Relaxed point defects in Ag2NIO3 (P212121)

Each is one defect in a periodic cell, named by the atoms that it adds and removes. Nearby atoms may have rearranged, and its site needn't be the most stable one. Unless it was free, the lattice is the bulk crystal's, which may come from another functional.

Ag in place of one N atom (Ag33I16N15O48, charge +2), loosely relaxed in r2SCAN:
112
Lattice="7.2179 -7.813 0 -7.2179 -7.813 0 0 0 -17.2778" pbc="T T T"
Ag 5.806 -7.833 -17.029
O 4.565 -5.526 -16.864
O -2.726 -5.57 -16.813
I -0.382 -10.388 -16.66
I -0.424 -2.662 -16.52
Ag -1.812 -7.836 -16.26
Ag -0.011 -13.145 -16.238
O 2.698 -12.342 -16.094
Ag 1.361 -7.868 -16.117
N -3.739 -5.535 -16.053
N 3.591 -5.47 -16.027
O 2.9 -4.407 -15.984
Ag -5.939 -8.073 -15.917
O -3.974 -6.494 -15.279
O 3.346 -6.448 -15.296
O 2.451 -9.304 -14.299
O -4.769 -9.373 -14.193
O -2.575 -9.274 -14.226
I -0.236 -6.509 -14.201
Ag -1.197 -11.488 -14.054
O 4.641 -9.342 -14.146
Ag -1.211 -3.688 -13.962
I -0.275 -14.523 -13.932
Ag 1.59 -11.812 -13.928
Ag 1.592 -4.102 -13.931
N -3.678 -8.975 -13.705
N 3.527 -8.954 -13.738
O -3.356 -4.357 -13.234
O 3.938 -4.329 -13.216
O -3.69 -8.24 -12.657
O 3.477 -8.173 -12.718
N -3.391 -5.076 -12.17
N 3.86 -5.058 -12.163
Ag 1.33 -7.621 -12.039
I 0.231 -10.438 -11.791
Ag -5.808 -7.731 -11.781
Ag -1.46 -7.956 -11.695
O -4.515 -5.398 -11.701
O 2.709 -5.354 -11.739
I 0.232 -2.656 -11.729
Ag 5.702 -8.132 -11.594
O -2.317 -5.426 -11.625
O 4.9 -5.444 -11.583
O -3.232 -10.467 -10.568
O 3.913 -10.384 -10.616
N -3.596 -9.531 -9.821
N 3.527 -9.49 -9.831
O -2.997 -8.414 -9.824
O 4.087 -8.348 -9.804
Ag 1.735 -11.959 -9.658
Ag -1.208 -11.924 -9.689
Ag -1.217 -4.131 -9.687
Ag 1.781 -4.167 -9.633
I 0.323 -6.684 -9.497
I 0.308 -14.49 -9.409
O -4.59 -9.693 -9.037
O 2.559 -9.71 -9.035
O -0.942 -9.936 -8.218
O -0.99 -2.101 -8.225
I -3.286 -5.121 -7.864
I 3.939 -5.118 -7.83
Ag -4.801 -7.679 -7.579
Ag -1.82 -7.657 -7.609
Ag 5.359 -7.656 -7.629
Ag 2.326 -7.635 -7.597
O 0.586 -11.245 -7.355
N 0.002 -10.119 -7.381
O 0.555 -3.422 -7.409
N -0.02 -2.29 -7.418
O 0.349 -1.37 -6.655
O 0.337 -9.193 -6.608
O 1.265 -14.131 -5.731
O 1.226 -6.33 -5.698
O -0.928 -14.221 -5.601
O -0.966 -6.393 -5.57
I -3.363 -9.121 -5.507
I 3.761 -9.144 -5.549
Ag 2.031 -3.746 -5.503
Ag 2.025 -11.616 -5.44
Ag -2.35 -4.143 -5.373
Ag -2.388 -11.989 -5.312
N 0.218 -14.546 -5.184
N 0.173 -6.7 -5.127
O -0.242 -3.483 -4.56
O -0.27 -11.433 -4.493
O -6.929 -7.521 -4.175
O 0.238 -7.42 -4.068
N -0.213 -10.635 -3.494
Ag 5.201 -7.809 -3.522
N -0.203 -2.734 -3.529
Ag -4.806 -8.008 -3.332
Ag 2.401 -7.918 -3.332
Ag -2.014 -7.684 -3.256
I -3.822 -5.196 -3.163
O 0.92 -10.265 -3.084
I 3.205 -5.09 -3.122
O 0.91 -2.393 -3.056
O -1.284 -2.352 -2.994
O -1.272 -10.238 -2.943
O -0.232 -13.561 -2.031
O -0.434 -5.231 -2.012
O 5.946 -6.584 -1.733
O -0.68 -7.265 -1.223
N -0.085 -6.142 -1.227
Ag -2.398 -3.681 -1.176
O 0.724 -13.539 -1.061
Ag -2.629 -11.407 -1.106
Ag 1.952 -11.412 -1.12
Ag 1.681 -3.661 -0.988
I 3.23 -8.854 -0.808
I -4.054 -8.843 -0.695
O 0.873 -5.945 -0.413

Ag in place of one N atom (Ag33I16N15O48, charge -2), relaxed in r2SCAN:
112
Lattice="7.2179 -7.813 0 -7.2179 -7.813 0 0 0 -17.2778" pbc="T T T"
O 4.275 -5.764 -16.854
O -2.566 -5.999 -16.777
Ag 5.292 -8.079 -16.388
I -0.394 -2.937 -16.351
Ag 1.116 -8.122 -16.074
I -0.329 -10.647 -16.034
Ag -1.773 -8.177 -15.962
O -4.058 -4.592 -16.028
N -3.495 -5.73 -15.947
N 3.439 -5.509 -15.938
O 2.924 -4.344 -15.884
O -3.827 -6.556 -15.076
O 3.115 -6.387 -15.106
I -0.297 -14.467 -14.298
Ag 1.509 -12.034 -14.285
O 2.28 -9.307 -14.174
O 4.474 -9.225 -14.203
O -4.857 -9.322 -14.106
I -0.267 -6.477 -13.994
Ag 1.464 -3.996 -14.008
O -2.673 -9.292 -13.871
Ag -1.351 -3.661 -13.811
N 3.367 -8.912 -13.694
Ag -1.226 -11.763 -13.608
N -3.831 -8.939 -13.52
O -3.527 -4.191 -13.16
O 3.746 -4.267 -13.025
O 3.36 -8.156 -12.654
O -3.922 -8.139 -12.511
N -3.574 -4.954 -12.133
Ag -6.066 -7.463 -12.028
N 3.688 -5.032 -12.01
Ag 5.638 -7.861 -11.925
Ag 1.219 -7.599 -11.867
Ag -1.601 -7.922 -11.754
O -4.7 -5.286 -11.68
I 0.18 -2.562 -11.667
I 0.173 -10.362 -11.553
O 2.559 -5.367 -11.559
O -2.509 -5.345 -11.596
O 4.753 -5.43 -11.467
O 3.933 -10.283 -10.623
O -3.338 -10.362 -10.547
O 4.241 -8.233 -9.901
N -3.667 -9.431 -9.778
N 3.642 -9.349 -9.843
O -3.014 -8.343 -9.747
Ag -1.264 -4.121 -9.734
Ag -1.249 -11.896 -9.586
Ag 1.74 -11.821 -9.629
Ag 1.681 -4.085 -9.611
I 0.287 -14.445 -9.44
I 0.229 -6.674 -9.339
O -4.667 -9.572 -9.003
O 2.731 -9.516 -8.968
O -1.068 -2.031 -8.288
O -1.019 -9.911 -8.039
I -3.326 -5.036 -7.921
I 3.865 -4.935 -7.775
Ag 5.337 -7.521 -7.627
Ag -4.888 -7.57 -7.522
Ag 2.419 -7.547 -7.534
O 0.474 -3.35 -7.471
N -0.091 -2.212 -7.495
O 0.722 -11.094 -7.441
N 0.052 -10.023 -7.358
Ag -1.967 -7.691 -7.446
O 0.295 -1.284 -6.751
O 0.426 -9.078 -6.625
O -0.884 -6.237 -5.766
O -0.925 -14.027 -5.737
O 1.268 -14.036 -5.706
O 1.309 -6.207 -5.748
Ag -2.197 -3.903 -5.576
Ag 2.125 -3.659 -5.603
Ag 2.171 -11.663 -5.5
I 3.987 -8.972 -5.468
I -3.574 -8.991 -5.367
N 0.157 -14.404 -5.214
N 0.213 -6.547 -5.226
Ag -2.419 -11.89 -5.103
O -0.237 -11.364 -4.783
O -0.051 -3.528 -4.664
O 0.143 -15.161 -4.199
O 0.205 -7.212 -4.144
N -0.018 -10.413 -3.948
O 1.191 -10.109 -3.749
N 0.015 -2.913 -3.533
O -0.963 -9.824 -3.406
I -3.438 -5.064 -3.296
Ag 2.263 -8.011 -3.141
Ag -1.995 -7.514 -3.096
I 3.334 -5.326 -3.076
O 1.151 -2.58 -3.107
Ag 5.1 -8.188 -3.024
Ag -4.906 -7.547 -3.049
O -1.03 -2.658 -2.904
O -0.197 -11.919 -1.836
O -0.103 -5.241 -1.815
Ag -0.492 -13.806 -1.498
Ag -2.231 -11.608 -1.181
O 6.183 -7.875 -1.166
O -0.425 -7.322 -1.191
O -5.791 -6.47 -1.235
Ag 1.902 -11.926 -1.083
N 0.179 -6.216 -1.078
I -3.494 -9.133 -0.871
Ag -2.416 -3.872 -0.899
Ag 1.965 -3.724 -0.89
I 2.978 -9.3 -0.709
Ag -6.237 -8.797 -0.734
O 1.092 -6.094 -0.199

Ag in place of one N atom (Ag33I16N15O48, charge +1, atomic moments summing to 0.9 μB), relaxed in r2SCAN:
112
Lattice="7.2179 -7.813 0 -7.2179 -7.813 0 0 0 -17.2778" pbc="T T T"
O 4.249 -5.488 -16.97
O -2.745 -5.655 -16.836
I -0.42 -10.576 -16.579
Ag -0.818 -13.999 -16.542
I -0.35 -2.912 -16.365
Ag -1.771 -7.944 -16.294
Ag 1.253 -8.012 -16.096
O 2.797 -12.314 -16.017
Ag -6.032 -8.147 -15.976
N -3.719 -5.562 -16.023
N 3.387 -5.394 -16.021
O 2.741 -4.307 -15.922
O -3.978 -6.512 -15.251
O 3.194 -6.348 -15.249
O -2.664 -9.289 -14.287
O 2.468 -9.339 -14.314
O -4.857 -9.34 -14.196
I -0.297 -6.545 -14.169
O 4.654 -9.361 -14.096
I -0.143 -14.362 -13.959
Ag 1.568 -11.827 -13.96
Ag -1.227 -11.484 -14.017
Ag 1.517 -4.113 -13.843
Ag -1.282 -3.753 -13.761
N -3.744 -8.969 -13.735
N 3.527 -8.958 -13.742
O 3.9 -4.278 -13.181
O -3.426 -4.367 -13.125
O 3.447 -8.133 -12.76
O -3.715 -8.246 -12.679
N -3.44 -5.101 -12.074
N 3.831 -5.026 -12.144
Ag 1.315 -7.594 -12.028
I 0.241 -10.41 -11.783
Ag -1.477 -7.985 -11.743
Ag 5.696 -8.019 -11.724
Ag -5.811 -7.719 -11.745
O 2.683 -5.341 -11.719
I 0.248 -2.612 -11.655
O -2.353 -5.457 -11.555
O -4.549 -5.434 -11.585
O 4.873 -5.416 -11.572
O 3.927 -10.365 -10.667
O -3.238 -10.426 -10.566
N 3.573 -9.462 -9.878
O 4.153 -8.33 -9.869
N -3.603 -9.487 -9.823
O -3.017 -8.362 -9.848
Ag -1.206 -11.894 -9.698
Ag -1.202 -4.144 -9.661
Ag 1.72 -11.901 -9.627
Ag 1.777 -4.154 -9.611
I 0.339 -6.713 -9.479
I 0.292 -14.461 -9.404
O 2.618 -9.661 -9.06
O -4.582 -9.651 -9.024
O -0.954 -9.913 -8.212
O -0.974 -2.092 -8.222
I -3.269 -5.061 -7.868
I 3.945 -5.06 -7.835
Ag 5.32 -7.649 -7.657
Ag -4.784 -7.625 -7.609
Ag -1.826 -7.618 -7.605
Ag 2.365 -7.604 -7.596
O 0.587 -11.209 -7.35
N -0.014 -10.09 -7.371
O 0.547 -3.422 -7.379
N -0.008 -2.278 -7.414
O 0.378 -1.349 -6.672
O 0.304 -9.168 -6.587
O 1.307 -14.094 -5.759
O -0.889 -14.134 -5.699
O 1.29 -6.296 -5.661
I 3.771 -9.122 -5.573
O -0.906 -6.315 -5.594
I -3.358 -9.091 -5.505
Ag 2.05 -3.713 -5.482
Ag 2.044 -11.599 -5.434
Ag -2.318 -4.092 -5.39
N 0.235 -14.501 -5.252
Ag -2.372 -11.899 -5.334
N 0.213 -6.653 -5.125
O -0.248 -11.435 -4.461
O -0.222 -3.405 -4.51
O 0.255 -15.311 -4.264
O 0.236 -7.389 -4.076
Ag 5.056 -7.423 -3.655
N -0.198 -10.62 -3.475
N -0.188 -2.658 -3.483
Ag -4.829 -7.921 -3.38
Ag 2.332 -8.046 -3.312
Ag -2.04 -7.593 -3.272
I -3.745 -5.121 -3.148
I 3.31 -5.091 -3.113
O 0.935 -10.276 -3.04
O -1.259 -10.189 -2.959
O -1.269 -2.252 -2.964
O 0.921 -2.338 -2.983
O -0.332 -5.221 -1.953
O 0.335 -13.897 -1.944
O -0.932 -14.425 -1.676
O -0.688 -7.27 -1.241
N -0.028 -6.185 -1.209
Ag -2.628 -11.274 -1.092
Ag 1.934 -11.348 -0.972
Ag -2.419 -3.691 -1.036
Ag 1.747 -3.711 -0.996
O 0.921 -13.483 -0.804
I 3.292 -8.842 -0.775
Ag 6.29 -8.686 -0.795
I -4.127 -8.787 -0.727
O 0.95 -6.079 -0.406

Ag in place of one I atom (Ag33I15N16O48, charge -2), relaxed in r2SCAN:
112
Lattice="7.2179 -7.813 0 -7.2179 -7.813 0 0 0 -17.2778" pbc="T T T"
O -2.748 -5.605 -16.912
O 4.535 -5.643 -16.868
I -0.421 -10.531 -16.64
I -0.433 -2.709 -16.517
Ag -1.778 -7.871 -16.271
Ag 1.135 -8.011 -16.212
Ag -6.076 -7.932 -16.17
Ag 5.485 -7.899 -16.186
O 2.88 -12.212 -16.003
N -3.684 -5.478 -16.049
N 3.58 -5.521 -16.035
O 2.892 -4.456 -16.03
O -3.932 -6.431 -15.275
O 3.328 -6.456 -15.24
O 2.952 -9.441 -14.683
O -2.912 -9.351 -14.616
O -5.071 -9.231 -14.29
I -0.131 -14.138 -14.193
I -0.235 -6.467 -14.213
N -3.892 -8.957 -13.933
O 4.934 -8.977 -13.874
Ag 1.595 -4.141 -13.934
Ag -1.217 -3.622 -13.93
Ag 1.498 -11.684 -13.759
N 3.663 -8.913 -13.779
Ag -1.15 -10.896 -13.671
O -3.194 -12.001 -13.304
Ag 0.809 -9.003 -13.338
O -3.385 -4.197 -13.204
O -3.7 -8.276 -12.873
O 3.138 -8.327 -12.804
N 3.951 -4.986 -12.297
N -3.396 -4.991 -12.186
Ag -5.832 -7.552 -12.066
O 2.81 -5.372 -11.932
Ag -1.409 -8.739 -11.824
Ag 5.781 -7.799 -11.846
O -2.225 -13.163 -11.707
O -2.312 -5.371 -11.69
O -4.507 -5.347 -11.724
I 0.339 -2.689 -11.738
Ag 0.315 -10.838 -11.329
O -3.362 -10.543 -10.682
O 4.178 -10.28 -10.691
O -2.886 -8.527 -9.969
O 4.374 -8.208 -9.984
N -3.53 -9.621 -9.851
N 3.889 -9.383 -9.879
I 0.417 -6.892 -9.821
Ag 1.851 -4.29 -9.804
Ag -1.075 -4.368 -9.746
I 0.482 -14.972 -9.398
Ag -0.943 -12.118 -9.337
Ag 1.703 -11.661 -9.253
O -4.341 -9.769 -8.891
O 3.099 -9.608 -8.904
O -1.03 -2.37 -8.264
Ag -1.655 -7.411 -7.894
I 3.94 -5.119 -7.854
I -3.294 -5.064 -7.826
O -1.206 -9.739 -7.71
Ag 5.433 -7.661 -7.666
Ag 2.357 -7.602 -7.724
Ag -4.592 -7.65 -7.597
O 0.627 -3.507 -7.394
N -0.089 -2.454 -7.417
N -0.129 -9.931 -7.072
O 0.322 -11.116 -6.984
O 0.515 -8.955 -6.597
O 0.126 -1.512 -6.62
O 1.179 -6.272 -5.668
O 1.183 -14.091 -5.626
O -1.015 -6.355 -5.587
O -1.011 -14.147 -5.548
I 3.852 -9.064 -5.506
Ag -2.368 -11.873 -5.365
Ag 2.019 -11.475 -5.352
I -3.509 -9.088 -5.396
Ag 2.036 -3.713 -5.449
Ag -2.414 -4.072 -5.305
N 0.119 -14.474 -5.095
N 0.118 -6.647 -5.122
O -0.266 -3.579 -4.5
O -0.3 -11.325 -4.373
O 0.155 -15.232 -4.057
O 0.168 -7.359 -4.054
N -0.227 -2.799 -3.486
N -0.25 -10.5 -3.402
Ag 2.307 -7.99 -3.367
Ag -4.947 -7.978 -3.248
Ag -2.146 -7.57 -3.216
Ag 5.093 -7.635 -3.178
I -3.931 -5.14 -3.098
I 3.327 -5.144 -3.119
O 0.884 -10.151 -2.969
O 0.893 -2.456 -3.027
O -1.301 -2.4 -2.97
O -1.31 -10.064 -2.889
O -0.419 -13.062 -2.041
O -0.441 -5.192 -2.006
N -0.055 -13.964 -1.257
O -0.687 -7.242 -1.264
N -0.08 -6.126 -1.257
O 6.569 -7.276 -1.232
Ag -2.501 -11.458 -1.096
Ag 1.806 -11.455 -0.958
Ag 1.796 -3.681 -0.969
Ag -2.509 -3.601 -1.049
I -4.045 -8.889 -0.756
I 3.259 -8.821 -0.797
O 0.92 -13.771 -0.464
O 0.907 -5.97 -0.47

Ag in place of one I atom (Ag33I15N16O48, charge +1, atomic moments summing to 0.7 μB), relaxed in r2SCAN:
112
Lattice="7.2179 -7.813 0 -7.2179 -7.813 0 0 0 -17.2778" pbc="T T T"
O -2.568 -5.765 -16.853
O 4.655 -5.748 -16.851
I -0.273 -10.569 -16.431
I -0.293 -2.767 -16.406
Ag -1.714 -8.037 -16.274
Ag -5.973 -8.013 -16.202
Ag 1.256 -8.012 -16.199
Ag 5.493 -8.029 -16.24
O 3.088 -12.267 -16.056
N -3.548 -5.582 -16.058
N 3.66 -5.585 -16.071
O 3.047 -4.475 -16.083
O -3.921 -6.508 -15.301
O 3.306 -6.518 -15.312
O -4.827 -9.294 -14.259
Ag 1.559 -11.899 -14.186
O -2.63 -9.286 -14.197
O 2.382 -9.306 -14.189
O 4.582 -9.295 -14.176
Ag 1.527 -4.044 -14.195
I -0.222 -14.339 -14.085
I -0.206 -6.517 -14.103
Ag -1.231 -11.524 -13.919
Ag -1.256 -3.7 -13.849
N -3.746 -8.953 -13.721
N 3.478 -8.948 -13.686
O 3.795 -4.244 -13.228
O -3.426 -4.311 -13.136
O -3.764 -8.237 -12.655
O 3.474 -8.197 -12.643
N 3.714 -4.997 -12.198
N -3.492 -5.072 -12.112
Ag -5.911 -7.599 -11.922
Ag 1.317 -7.618 -11.932
Ag -1.478 -8.008 -11.833
O 2.572 -5.307 -11.765
I 0.246 -10.523 -11.65
O -4.639 -5.407 -11.689
I 0.208 -2.493 -11.668
Ag 5.69 -7.849 -11.62
O 4.764 -5.4 -11.636
O -2.444 -5.458 -11.542
O 3.988 -10.419 -10.596
O -3.341 -10.46 -10.484
O -2.952 -8.389 -9.86
N 3.556 -9.52 -9.843
N -3.644 -9.443 -9.815
O 4.079 -8.356 -9.833
Ag -1.235 -11.96 -9.715
Ag -1.231 -4.114 -9.708
Ag 1.751 -4.095 -9.669
Ag 0.136 -14.449 -9.57
Ag 1.687 -12.08 -9.579
I 0.334 -6.651 -9.403
O 2.576 -9.748 -9.068
O -4.682 -9.478 -9.068
O -0.987 -1.981 -8.272
O -0.944 -9.94 -8.219
I -3.368 -5.127 -7.879
I 4.05 -5.14 -7.903
Ag -4.987 -7.479 -7.766
Ag 5.419 -7.611 -7.721
Ag -1.85 -7.672 -7.601
Ag 2.343 -7.709 -7.55
N 0.01 -2.189 -7.495
O 0.586 -11.265 -7.38
N 0.006 -10.133 -7.396
O 0.522 -3.343 -7.45
O 0.451 -1.241 -6.803
O 0.357 -9.219 -6.618
O 1.235 -14.198 -5.721
O 1.22 -6.277 -5.715
O -0.959 -14.24 -5.636
I -3.41 -9.146 -5.598
I 3.853 -9.146 -5.568
O -0.974 -6.35 -5.614
Ag 2.043 -11.586 -5.398
Ag 2.024 -3.734 -5.416
Ag -2.399 -11.934 -5.326
Ag -2.389 -4.145 -5.3
N 0.165 -14.554 -5.166
N 0.161 -6.67 -5.163
O -0.249 -11.389 -4.566
O -0.246 -3.472 -4.62
O 0.208 -15.255 -4.097
O 0.217 -7.422 -4.131
N -0.183 -10.625 -3.54
N -0.189 -2.773 -3.544
Ag -4.85 -8.067 -3.362
Ag 2.357 -8.067 -3.369
Ag -2.052 -7.707 -3.217
Ag 5.157 -7.656 -3.158
O 0.959 -10.295 -3.119
I -3.838 -5.256 -3.123
I 3.384 -5.245 -3.142
O 0.945 -2.471 -3.089
O -1.234 -10.235 -2.978
O -1.248 -2.417 -2.976
O -0.319 -5.231 -1.985
O -0.308 -13.041 -1.946
O -0.591 -7.29 -1.265
N 0.029 -13.984 -1.192
O 6.644 -7.285 -1.224
N 0.014 -6.177 -1.232
Ag -2.377 -11.548 -1.066
Ag -2.37 -3.739 -1.061
Ag 1.875 -11.541 -1.048
Ag 1.86 -3.737 -1.044
I -3.916 -9.004 -0.828
I 3.311 -8.991 -0.828
O 0.995 -13.826 -0.375
O 0.98 -6.02 -0.414

Ag in place of one O atom (Ag33I16N16O47, charge +1), loosely relaxed in r2SCAN:
112
Lattice="7.2179 -7.813 0 -7.2179 -7.813 0 0 0 -17.2778" pbc="T T T"
O -2.679 -5.681 -16.904
O 4.562 -5.74 -16.875
I -0.326 -10.53 -16.457
I -0.296 -2.721 -16.466
Ag 5.465 -7.999 -16.262
Ag -5.999 -7.968 -16.188
Ag -1.74 -7.951 -16.237
Ag 1.223 -7.989 -16.218
N 3.594 -5.561 -16.065
N -3.623 -5.515 -16.061
O 3.008 -4.437 -16.052
O 2.992 -12.213 -16.03
O 3.239 -6.49 -15.305
O -3.939 -6.448 -15.289
O -4.812 -9.278 -14.329
O 2.374 -9.286 -14.324
I -0.259 -14.28 -14.187
O 4.569 -9.264 -14.245
O -2.619 -9.237 -14.202
I -0.239 -6.47 -14.177
Ag 1.527 -11.84 -14.096
Ag 1.544 -4.031 -14.122
Ag -1.273 -11.469 -13.931
Ag -1.265 -3.667 -13.946
N -3.755 -8.902 -13.769
N 3.446 -8.937 -13.776
O -3.412 -4.261 -13.186
O 3.807 -4.307 -13.213
O 3.416 -8.224 -12.711
O -3.811 -8.149 -12.734
N -3.459 -5.008 -12.151
N 3.768 -5.05 -12.173
Ag 1.268 -7.582 -12.013
Ag -5.965 -7.549 -12.044
Ag 5.687 -7.992 -11.879
Ag -1.527 -7.937 -11.87
I 0.265 -10.398 -11.762
I 0.284 -2.564 -11.805
O 2.639 -5.378 -11.712
O -4.585 -5.336 -11.694
O -2.391 -5.395 -11.609
O 4.835 -5.428 -11.63
O -3.133 -10.384 -10.784
O 3.969 -10.454 -10.554
N -3.554 -9.523 -9.989
O -3.048 -8.364 -9.929
O 4.251 -8.383 -9.881
Ag -1.148 -4.152 -9.856
Ag -1.222 -11.929 -9.784
N 3.633 -9.488 -9.831
Ag 1.718 -11.881 -9.672
Ag 1.76 -4.188 -9.702
I 0.345 -14.484 -9.46
I 0.283 -6.686 -9.451
O -4.521 -9.807 -9.199
O 2.651 -9.614 -9.028
O -1.099 -2.336 -8.252
O -1.02 -9.934 -8.229
I -3.332 -5.128 -7.851
Ag -4.9 -7.928 -7.815
I 3.972 -5.075 -7.834
Ag 5.379 -7.646 -7.707
Ag -1.863 -7.652 -7.623
Ag 2.377 -7.577 -7.598
N -0.08 -2.325 -7.492
O 0.57 -11.194 -7.397
N -0.053 -10.089 -7.422
O 0.672 -3.341 -7.432
O 0.17 -1.286 -6.82
O 0.281 -9.149 -6.656
Ag -4.963 -6.011 -5.764
O 1.132 -6.317 -5.683
I -3.52 -9.089 -5.551
O -0.86 -14.156 -5.506
I 3.922 -8.987 -5.544
O -1.058 -6.412 -5.53
Ag 1.982 -11.023 -5.38
Ag 1.987 -3.816 -5.401
Ag -2.408 -11.949 -5.313
Ag -2.516 -4.103 -5.301
N 0.089 -6.716 -5.108
N 0.231 -14.505 -5.03
O -0.295 -11.275 -4.584
O -0.329 -3.536 -4.62
O 0.177 -7.461 -4.071
O 0.19 -15.255 -4
N -0.257 -2.823 -3.556
N -0.26 -10.556 -3.518
Ag 2.347 -7.955 -3.351
Ag -4.916 -8.134 -3.232
O 0.869 -10.23 -3.063
Ag -2.1 -7.663 -3.106
Ag 5.155 -7.564 -3.122
I -3.896 -5.238 -3.08
I 3.348 -5.166 -3.105
O 0.888 -2.522 -3.12
O -1.326 -10.202 -2.967
O -1.304 -2.448 -2.978
O -0.347 -13.009 -1.958
O -0.388 -5.241 -1.985
N 0.021 -13.935 -1.199
O -0.616 -7.285 -1.214
O 6.646 -7.244 -1.197
N -0.02 -6.164 -1.223
Ag -2.401 -11.519 -1.005
Ag 1.838 -11.464 -0.98
Ag -2.394 -3.658 -1.004
Ag 1.821 -3.701 -1.014
I 3.289 -8.95 -0.859
I -3.923 -8.974 -0.744
O 1.005 -13.76 -0.411
O 0.963 -5.987 -0.435

N in place of one Ag atom (Ag31I16N17O48, charge +2), relaxed in r2SCAN:
112
Lattice="7.2179 -7.813 0 -7.2179 -7.813 0 0 0 -17.2778" pbc="T T T"
O 4.652 -5.772 -16.934
O -2.7 -5.719 -16.783
I -0.284 -10.51 -16.493
Ag 1.213 -7.984 -16.271
Ag 5.486 -8.021 -16.305
I -0.311 -2.736 -16.346
Ag -1.817 -8.001 -16.231
Ag -5.938 -7.961 -16.121
N 3.678 -5.558 -16.147
O 3.141 -4.407 -16.145
O 2.972 -12.212 -15.967
N -3.665 -5.527 -15.977
O 3.266 -6.467 -15.39
O -4.036 -6.446 -15.208
O -4.845 -9.383 -14.411
Ag 1.55 -4.021 -14.366
O 2.277 -9.232 -14.274
O -2.658 -9.23 -14.207
I -0.236 -6.451 -14.163
I -0.367 -14.346 -14.115
O 4.467 -9.225 -14.15
Ag 1.539 -12.032 -14.032
Ag -1.282 -11.499 -14.049
N -3.831 -8.973 -13.773
N 3.34 -8.855 -13.756
Ag -1.194 -3.651 -13.772
O 3.757 -4.174 -13.28
O -3.376 -4.204 -13.127
O 3.286 -8.019 -12.751
O -3.965 -8.308 -12.717
N 3.584 -4.85 -12.215
N -3.351 -4.934 -12.072
Ag -1.7 -7.915 -12.012
Ag 5.388 -7.764 -12.013
Ag 1.096 -7.574 -11.952
I 0.28 -10.504 -11.766
O 2.398 -5.039 -11.814
O -4.421 -5.332 -11.575
O 4.568 -5.314 -11.587
O -2.225 -5.236 -11.573
I 0.388 -2.283 -11.483
N -7.024 -7.979 -11.395
O 4.068 -10.33 -10.71
O -3.258 -10.369 -10.649
O 4.381 -8.279 -9.982
N -3.539 -9.426 -9.873
N 3.75 -9.399 -9.945
O -2.895 -8.34 -9.896
Ag -1.269 -11.791 -9.812
Ag 1.777 -11.83 -9.687
I 0.415 -14.837 -9.561
Ag -1.163 -4.219 -9.592
Ag 1.891 -4.129 -9.517
I 0.396 -6.629 -9.383
O 2.811 -9.529 -9.114
O -4.49 -9.579 -9.033
O -0.925 -9.862 -8.257
O -0.962 -2.266 -8.207
I 4.157 -5.112 -7.9
I -3.469 -5.138 -7.849
Ag 5.365 -7.727 -7.579
Ag -1.807 -7.639 -7.607
O 0.605 -11.241 -7.504
N 0.034 -10.103 -7.456
Ag -4.755 -7.689 -7.481
Ag 2.419 -7.601 -7.476
O 0.746 -3.351 -7.361
N 0.047 -2.303 -7.422
O 0.324 -1.285 -6.741
O 0.404 -9.23 -6.641
O 1.206 -14.216 -5.689
O 1.221 -6.274 -5.686
O -0.975 -6.358 -5.625
O -0.985 -14.273 -5.544
Ag 2.04 -11.643 -5.464
I -3.326 -9.194 -5.497
I 3.837 -9.181 -5.527
Ag -2.337 -12.008 -5.29
Ag -2.402 -4.186 -5.282
Ag 2.082 -3.773 -5.273
N 0.154 -14.587 -5.105
N 0.153 -6.662 -5.147
O -0.19 -11.402 -4.564
O -0.255 -3.509 -4.595
O 0.225 -15.303 -4.051
O 0.197 -7.387 -4.095
N -0.129 -10.63 -3.542
N -0.189 -2.804 -3.527
Ag -4.832 -8.064 -3.347
Ag 2.344 -8.056 -3.339
O 1.006 -10.292 -3.114
Ag -2.041 -7.685 -3.144
Ag 5.168 -7.72 -3.108
I -3.837 -5.259 -3.084
I 3.421 -5.267 -3.089
O 0.954 -2.503 -3.086
O -1.188 -10.241 -2.99
O -1.238 -2.437 -2.948
O -0.243 -13.075 -1.934
O -0.33 -5.167 -1.913
N 0.056 -14.004 -1.152
O 6.682 -7.31 -1.192
O -0.585 -7.231 -1.197
N 0.022 -6.119 -1.178
Ag -2.33 -11.513 -1.097
Ag 1.87 -11.564 -1.013
Ag -2.37 -3.755 -1.032
Ag 1.865 -3.698 -1.038
I -3.942 -8.986 -0.803
I 3.32 -9.018 -0.818
O 1.012 -5.969 -0.387
O 0.982 -13.825 -0.287
